Relaxed structures: Pnma LaRhO3(110) on P2/c YTaO4(001)

1 cell of LaRhO3(110) on 2 of YTaO4(001), with [001] along [010]; the film is strained by +4.9% and −1.5% in the plane and −1.4% along its normal. The learned potential PET-MAD placed the film on the substrate, for up to three pairs of terminations. DFT then relaxed up to 6 Å on each side of the interface, with the rest of the substrate held and the rest of the film rigid, and the same atoms of each slab alone.

The strained slab of Pnma LaRhO3(110) alone (20 La, 60 O and 20 Rh atoms), relaxed in r2SCAN+rVV10:
100
Lattice="0 5.4317 0 -10.2164 0 0 0 0 35.84" pbc="T T F"
Rh -2.997 3.642 7.127
O -8.892 4.789 7.349
La -0.404 0.855 7.422
O -4.264 2.381 7.399
O -1.079 3.343 7.458
O -6.146 0.42 7.855
La -6.758 3.716 7.873
O -2.973 5.425 7.876
O -8.809 2.152 8.123
Rh -4.529 1.029 8.786
Rh -9.768 3.745 8.831
O -0.422 0.1 9.546
O -5.948 2.166 9.873
La -2.579 3.931 9.933
O -7.959 4.188 9.887
O -2.958 1.621 10.145
O -4.829 4.857 10.069
La -8.11 1.122 10.188
O -0.307 2.81 10.473
Rh -6.296 3.803 11.115
Rh -1.198 1.144 11.151
O -2.2 4.943 11.914
La -4.437 1.024 11.998
O -9.618 0.628 12.124
O -6.667 0.081 12.281
O -7.72 2.792 12.266
O -4.712 3.33 12.387
La -9.961 3.722 12.563
O -1.919 2.18 12.734
Rh -8.069 1.109 13.42
Rh -2.962 3.823 13.421
O -3.997 0.044 14.107
La -6.171 3.929 14.279
O -1.208 4.322 14.449
O -9.473 2.133 14.561
O -8.419 4.856 14.57
O -6.472 1.613 14.668
La -1.502 1.204 14.846
O -3.696 2.754 15.015
Rh -4.723 1.109 15.704
Rh -9.832 3.824 15.702
O -5.76 4.899 16.392
La -7.948 1.011 16.558
O -2.977 0.608 16.737
O -10.192 0.081 16.845
O -1.029 2.792 16.83
O -8.237 3.33 16.951
La -3.27 3.722 17.127
O -5.444 2.18 17.298
Rh -1.378 1.109 17.984
Rh -6.487 3.823 17.985
O -7.522 0.044 18.671
La -9.696 3.929 18.843
O -4.734 4.322 19.013
O -2.782 2.133 19.125
O -1.728 4.856 19.134
O -9.997 1.613 19.231
La -5.027 1.204 19.41
O -7.222 2.754 19.579
Rh -8.248 1.109 20.268
Rh -3.141 3.824 20.266
O -9.286 4.899 20.956
La -1.257 1.011 21.122
O -6.502 0.608 21.301
O -3.501 0.081 21.409
O -4.554 2.792 21.394
O -1.546 3.33 21.515
La -6.795 3.722 21.69
O -8.969 2.18 21.862
Rh -4.903 1.109 22.548
Rh -10.013 3.823 22.549
O -0.831 0.044 23.235
La -3.005 3.929 23.407
O -8.259 4.322 23.576
O -6.307 2.133 23.689
O -5.253 4.856 23.698
O -3.306 1.613 23.795
La -8.553 1.204 23.974
O -0.505 2.758 24.156
Rh -1.57 1.123 24.819
Rh -6.654 3.814 24.818
O -2.715 4.944 25.526
La -4.81 0.954 25.672
O -7.028 0.074 25.928
O -10.097 0.686 25.926
O -8.039 2.864 25.97
O -5.176 3.222 26.13
La -0.106 3.772 26.336
O -2.209 2.185 26.451
Rh -8.401 1.147 27.113
Rh -3.337 3.778 27.138
La -6.961 3.925 27.911
O -4.726 5.097 27.864
O -1.684 4.356 28.092
O -8.971 4.972 28.066
O -9.649 2.262 28.156
La -1.354 1.15 28.35
O -6.93 1.478 28.501
Rh -5.037 1.351 28.704
O -3.668 2.572 28.711
